Relaxed crystal structures

Li2MnSe2Cl (P-3m1), relaxed in r2SCAN:
{"group": "P-3m1", "cell": {"a": 3.692, "c": 18.65}, "sites": [["Li", "1a", 0, 0, 0], ["Li", "1b", 0, 0, 0.5], ["Li", "2d", "1/3", "2/3", 0.1554], ["Mn", "2d", "1/3", "2/3", 0.6703], ["Se", "2c", 0, 0, 0.2516], ["Se", "2d", "1/3", "2/3", 0.4093], ["Cl", "2d", "1/3", "2/3", 0.9216]]}

CaMn2Sb2 (P-3m1), relaxed in r2SCAN:
{"group": "P-3m1", "cell": {"a": 4.524, "c": 7.448}, "sites": [["Ca", "1a", 0, 0, 0], ["Mn", "2d", "1/3", "2/3", 0.6195], ["Sb", "2d", "1/3", "2/3", 0.2542]]}

Mn2BiSb (P-3m1), relaxed in r2SCAN:
{"group": "P-3m1", "cell": {"a": 4.219, "c": 11.852}, "sites": [["Mn", "1a", 0, 0, 0], ["Mn", "1b", 0, 0, 0.5], ["Mn", "2c", 0, 0, 0.2412], ["Sb", "2d", "1/3", "2/3", 0.1217], ["Bi", "2d", "1/3", "2/3", 0.6283]]}

Mn3Ni2Cu4Al3 (P-3m1), relaxed in r2SCAN:
{"group": "P-3m1", "cell": {"a": 4.137, "c": 10.165}, "sites": [["Mn", "1a", 0, 0, 0], ["Mn", "2d", "1/3", "2/3", 0.3317], ["Al", "1b", 0, 0, 0.5], ["Al", "2d", "1/3", "2/3", 0.8317], ["Cu", "2d", "1/3", "2/3", 0.0855], ["Cu", "2d", "1/3", "2/3", 0.5856], ["Ni", "2c", 0, 0, 0.2505]]}

Mn2SbAs (P-3m1), relaxed in r2SCAN:
{"group": "P-3m1", "cell": {"a": 3.927, "c": 11.71}, "sites": [["Mn", "1a", 0, 0, 0], ["Mn", "1b", 0, 0, 0.5], ["Mn", "2c", 0, 0, 0.2647], ["Sb", "2d", "1/3", "2/3", 0.1311], ["As", "2d", "1/3", "2/3", 0.6199]]}

TiMnSb2 (P-3m1), relaxed in r2SCAN:
{"group": "P-3m1", "cell": {"a": 3.997, "c": 6.308}, "sites": [["Mn", "1a", 0, 0, 0], ["Ti", "1b", 0, 0, 0.5], ["Sb", "2d", "1/3", "2/3", 0.2445]]}

MnNiSb2 (P-3m1), relaxed in r2SCAN:
{"group": "P-3m1", "cell": {"a": 4.054, "c": 5.419}, "sites": [["Mn", "1a", 0, 0, 0], ["Ni", "1b", 0, 0, 0.5], ["Sb", "2d", "1/3", "2/3", 0.2776]]}

ScMnSb2 (P-3m1), relaxed in r2SCAN:
{"group": "P-3m1", "cell": {"a": 4.085, "c": 6.578}, "sites": [["Mn", "1a", 0, 0, 0], ["Sc", "1b", 0, 0, 0.5], ["Sb", "2d", "1/3", "2/3", 0.231]]}

ScMnBi2 (P-3m1), relaxed in r2SCAN:
{"group": "P-3m1", "cell": {"a": 4.232, "c": 6.696}, "sites": [["Mn", "1a", 0, 0, 0], ["Sc", "1b", 0, 0, 0.5], ["Bi", "2d", "1/3", "2/3", 0.2351]]}

MgMnBi2 (P-3m1), relaxed in r2SCAN:
{"group": "P-3m1", "cell": {"a": 4.36, "c": 6.297}, "sites": [["Mn", "1a", 0, 0, 0], ["Mg", "1b", 0, 0, 0.5], ["Bi", "2d", "1/3", "2/3", 0.2243]]}

Mn3Cu4Au2Al3 (P-3m1), relaxed in r2SCAN:
{"group": "P-3m1", "cell": {"a": 4.289, "c": 10.597}, "sites": [["Mn", "1a", 0, 0, 0], ["Mn", "2d", "1/3", "2/3", 0.344], ["Al", "1b", 0, 0, 0.5], ["Al", "2d", "1/3", "2/3", 0.8411], ["Cu", "2d", "1/3", "2/3", 0.0807], ["Cu", "2d", "1/3", "2/3", 0.5831], ["Au", "2c", 0, 0, 0.2485]]}
